Relaxed crystal structures

TiV4C5 (R-3m), relaxed in r2SCAN:
{"group": "R-3m", "cell": {"a": 2.957, "c": 36.158}, "sites": [["Ti", "3a", 0, 0, 0], ["V", "6c", 0, 0, 0.4019], ["V", "6c", 0, 0, 0.2004], ["C", "6c", 0, 0, 0.2981], ["C", "6c", 0, 0, 0.1011], ["C", "3b", 0, 0, 0.5]]}

V2WC3 (P63/mmc), relaxed in r2SCAN:
{"group": "P6_3/mmc", "cell": {"a": 2.92, "c": 15.468}, "sites": [["W", "2c", "1/3", "2/3", 0.25], ["V", "4f", "1/3", "2/3", 0.0729], ["C", "2a", 0, 0, 0], ["C", "4f", "1/3", "2/3", 0.6609]]}

V3Mo3C5 (Cm), relaxed in r2SCAN:
{"group": "Cm", "cell": {"a": 5.215, "b": 9.051, "c": 5.194, "beta": 109.73}, "sites": [["V", "2a", 0.241, 0, 0.259], ["V", "4b", 0.2932, 0.3166, 0.2576], ["Mo", "2a", 0.7824, 0, 0.7197], ["Mo", "4b", 0.7648, 0.3241, 0.7412], ["C", "4b", 0.0286, 0.1661, 0.0103], ["C", "2a", 1.0147, 0, 0.4803], ["C", "4b", 1.0219, 0.3374, 0.4823]]}

TiVC2 (P-3m1), relaxed in r2SCAN:
{"group": "P-3m1", "cell": {"a": 2.995, "c": 14.658}, "sites": [["V", "1a", 0, 0, 0], ["V", "2d", "1/3", "2/3", 0.1603], ["Ti", "2d", "1/3", "2/3", 0.672], ["Ti", "1b", 0, 0, 0.5], ["C", "2d", "1/3", "2/3", 0.9196], ["C", "2c", 0, 0, 0.2408], ["C", "2d", "1/3", "2/3", 0.4135]]}
